Relaxed point defects in PoS14Ca15 (Immm)

Each is one defect in a periodic cell, named by the atoms that it adds and removes. Nearby atoms may have rearranged, and its site needn't be the most stable one. Unless it was free, the lattice is the bulk crystal's, which may come from another functional.

One S vacancy (Ca45Po3S41), relaxed in r2SCAN:
89
Lattice="-12.1991 0 0 -6.0995 10.1765 8.6394 12.1991 0 -17.2787" pbc="T T T"
S -2.032 2.076 -14.341
S 2.032 2.076 -14.341
S 6.1 2.076 -14.344
Ca 0 0 -14.227
Ca 4.066 0.001 -14.228
Ca 8.133 0.001 -14.228
Ca -2.033 2.051 -11.5
Ca 2.033 2.051 -11.5
Ca 6.1 2.053 -11.502
S -4.065 4.067 -11.506
S 0 4.067 -11.501
S 4.065 4.067 -11.506
Ca -2.032 6.096 -11.549
Ca 2.032 6.096 -11.549
Ca 6.1 6.095 -11.55
S -2.033 2.007 -8.639
S 2.033 2.007 -8.639
S 6.1 2.008 -8.639
Ca -4.064 3.996 -8.639
Ca 0 3.996 -8.639
Ca 4.064 3.996 -8.639
S -2.031 5.982 -8.639
S 2.031 5.982 -8.639
S 6.1 5.977 -8.639
Ca -4.067 7.879 -8.639
Ca 0 7.891 -8.639
Ca 4.067 7.879 -8.639
Ca -6.1 2.053 -5.777
Ca -2.033 2.051 -5.779
Ca 2.033 2.051 -5.779
S -4.065 4.067 -5.773
S 0 4.067 -5.778
S 4.065 4.067 -5.773
Ca -6.1 6.095 -5.729
Ca -2.032 6.096 -5.73
Ca 2.032 6.096 -5.73
S -8.133 8.1 -5.704
S -4.066 8.1 -5.704
S 0 8.102 -5.705
Ca -8.133 0.001 -3.051
Ca -4.066 0.001 -3.051
Ca 0 0 -3.052
S -6.1 2.076 -2.935
S -2.032 2.076 -2.937
S 2.032 2.076 -2.937
Ca -8.134 4.079 -2.911
Ca -4.065 4.079 -2.911
Ca 0 4.074 -2.929
S -10.171 6.103 -2.863
S -6.1 6.107 -2.867
S -2.028 6.103 -2.863
Ca -8.134 8.12 -2.862
Ca -4.065 8.12 -2.862
Ca 0 8.121 -2.863
S -10.167 10.174 -2.822
S -6.1 10.173 -2.821
S -2.032 10.174 -2.822
Po -8.148 0.021 0
Po -4.051 0.021 0
Po 0 0.012 0
Ca -10.194 2.336 0
Ca -6.1 2.307 0
Ca -2.005 2.336 0
S -8.136 4.203 0
S -4.063 4.203 0
Ca -10.174 6.168 0
Ca -6.1 6.181 0
Ca -2.025 6.168 0
S -8.141 8.158 0
S -4.058 8.158 0
S 0 8.152 0
Ca -10.167 10.174 0
Ca -6.1 10.17 0
Ca -2.033 10.174 0
S -10.167 10.174 2.822
S -6.1 10.173 2.821
S -2.032 10.174 2.822
Ca -12.199 4.074 2.929
Ca -8.134 4.079 2.911
Ca -4.065 4.079 2.911
S -10.171 6.103 2.863
S -6.1 6.107 2.867
S -2.028 6.103 2.863
Ca -12.199 8.121 2.863
Ca -8.134 8.12 2.862
Ca -4.065 8.12 2.862
S -12.199 8.102 5.705
S -8.133 8.1 5.704
S -4.066 8.1 5.704
